Relaxed surfaces of Ag2HgGeSeS3 (Pmn21)

Miller indices refer to the conventional cell with roughly a = 8.1 Å, b = 7.0 Å, c = 6.7 Å. A slab's termination, or an adsorbate's site, needn't be the most stable one. Unless it was free, the lattice is the bulk crystal's, which may come from another functional.

A (110) slab (8 Ag, 4 Ge, 4 Hg, 12 S and 4 Se atoms), relaxed in r2SCAN with the first 12 atoms held:
32
Lattice="6.7652 0 0 0 10.6627 0 0 0 23.8008" pbc="T T F"
Ag 3.308 5.174 10.02
S 0.799 5.301 10.061
S 4.181 0.721 10.881
Ag 6.69 0.75 11.01
Se 0.81 8.888 11.29
Hg 3.459 8.872 11.273
Hg 0.076 4.69 12.528
Se 4.193 4.674 12.511
Ag 3.308 2.15 12.79
S 0.799 2.179 12.92
S 4.181 8.261 13.74
Ag 6.69 8.388 13.78
Se 4.177 0.088 7.049
S 0.77 7.907 7.614
Hg 6.578 10.224 7.821
Ag 3.1 8.591 7.951
S 4.047 3.473 8.349
S 1.158 1.466 8.793
Ge 3.424 1.451 8.865
Ag 6.374 3.403 8.988
S 4.575 7.335 9.574
Ge 0.049 7.355 9.653
Ge 3.432 6.208 14.148
S 1.192 6.228 14.227
Ag 2.992 10.16 14.812
Ge 0.042 1.448 14.936
S 4.541 1.434 15.008
S 0.664 10.09 15.452
Ag 6.483 4.972 15.85
Hg 3.195 3.338 15.98
S 4.152 5.655 16.187
Se 0.794 2.811 16.751

A (010) slab (8 Ag, 4 Ge, 4 Hg, 12 S and 4 Se atoms), relaxed in r2SCAN:
32
Lattice="6.7652 0 0 0 7.8633 0 0 0 26.5446" pbc="T T F"
S 0.73 1.773 7.149
S 0.73 6.09 7.149
Ag 3.042 1.941 7.863
Ag 3.042 5.923 7.863
S 4.595 0 8.316
Ge 0.078 0 8.354
Hg 0.398 3.932 8.506
Se 4.388 3.932 8.821
Se 0.829 0 10.601
Hg 3.502 0 10.639
S 1.238 3.932 10.931
Ge 3.471 3.932 10.996
S 4.182 2.104 12.086
Ag 6.693 2.066 12.066
S 4.182 5.759 12.086
Ag 6.693 5.797 12.066
S 0.799 1.828 14.459
Ag 3.31 1.866 14.478
S 0.799 6.035 14.459
Ag 3.31 5.998 14.478
Ge 0.088 0 15.548
S 4.62 0 15.613
Hg 0.12 3.932 15.906
Se 4.212 3.932 15.943
Se 1.005 0 17.723
Hg 3.78 0 18.039
S 1.212 3.932 18.229
Ge 3.461 3.932 18.191
Ag 6.424 1.991 18.681
Ag 6.424 5.872 18.681
S 4.113 2.159 19.395
S 4.113 5.705 19.395

A (230) slab (24 Ag, 12 Ge, 12 Hg, 36 S and 12 Se atoms), relaxed in r2SCAN with the first 50 atoms held:
96
Lattice="6.7652 0 0 0 27.6394 0 0 0 28.7745" pbc="T T F"
Ag 6.69 1.162 11.33
Ag 3.308 19.369 11.298
S 1.207 12.633 11.418
Ge 3.441 12.604 11.372
S 4.181 14.72 11.355
Ag 6.69 14.837 11.419
S 0.799 19.373 11.43
Hg 0.076 21.913 11.528
Se 4.193 21.9 11.508
Hg 3.459 9.082 13.149
Se 0.81 9.095 13.169
S 4.181 11.622 13.247
Ag 3.308 2.194 13.346
Ag 3.308 16.158 13.258
S 0.799 16.275 13.322
Ge 0.058 18.391 13.305
S 4.589 18.363 13.258
Ag 6.69 11.626 13.379
Ge 3.441 23.068 13.42
S 4.181 25.184 13.404
S 0.799 2.198 13.479
S 1.207 23.097 13.467
Ag 6.69 25.301 13.468
Hg 0.076 4.737 13.577
Se 4.193 4.725 13.557
Hg 3.459 19.546 15.198
Se 0.81 19.559 15.217
S 4.589 1.187 15.307
S 4.181 22.086 15.295
Ag 3.308 26.622 15.307
Ge 0.058 1.216 15.354
Ag 3.308 12.658 15.395
Ag 6.69 22.09 15.428
S 0.799 26.739 15.371
S 1.207 5.921 15.516
Ge 3.441 5.893 15.469
S 4.181 8.009 15.453
Ag 6.69 8.125 15.517
S 0.799 12.662 15.528
Hg 0.076 15.201 15.626
Se 4.193 15.189 15.606
Hg 3.459 2.371 17.246
Se 0.81 2.383 17.266
S 4.181 4.911 17.344
Ag 3.308 9.447 17.356
S 0.799 9.563 17.42
Ge 0.058 11.68 17.403
S 4.589 11.651 17.356
Ag 3.308 23.122 17.444
Ag 6.69 4.915 17.477
Se 4.181 1.224 7.261
S 0.695 25.965 7.33
Ag 3 26.642 7.69
Hg 6.586 0.593 8.017
S 4.068 4.296 9.112
S 4.532 25.133 9.079
S 0.647 22.879 9.171
Ge 0.011 24.994 9.226
Ge 3.395 2.227 9.279
S 1.128 2.329 9.269
Se 4.207 11.626 9.336
S 0.805 8.772 9.381
Ag 2.979 23.307 9.674
Ag 3.153 9.317 9.845
Ag 6.336 4.241 9.957
Hg 6.614 11.013 10.025
S 4.138 1.166 11.144
Ag 3.454 5.537 11.144
Se 0.761 26.259 11.107
Hg 3.438 26.282 11.119
S 4.616 7.824 11.235
S 0.909 5.778 11.347
Ge 0.09 7.859 11.291
S 4.292 18.505 17.428
Ge 3.472 16.424 17.484
S 1.234 16.46 17.539
Ag 0.071 18.746 17.63
S 0.755 23.118 17.631
Hg 0.055 25.641 17.656
Se 4.144 25.664 17.668
Hg 3.232 13.271 18.75
Ag 2.953 20.042 18.818
Ag 6.536 14.967 18.93
Ag 6.362 0.977 19.101
Se 0.825 12.657 19.439
S 4.188 15.511 19.394
S 4.51 21.955 19.505
Ge 0.012 22.057 19.496
Ge 3.394 26.929 19.548
S 4.03 1.405 19.603
S 0.685 19.987 19.663
S 1.149 26.79 19.695
Hg 3.204 23.691 20.757
Ag 6.383 25.281 21.084
S 4.078 25.958 21.444
Se 0.798 23.059 21.514
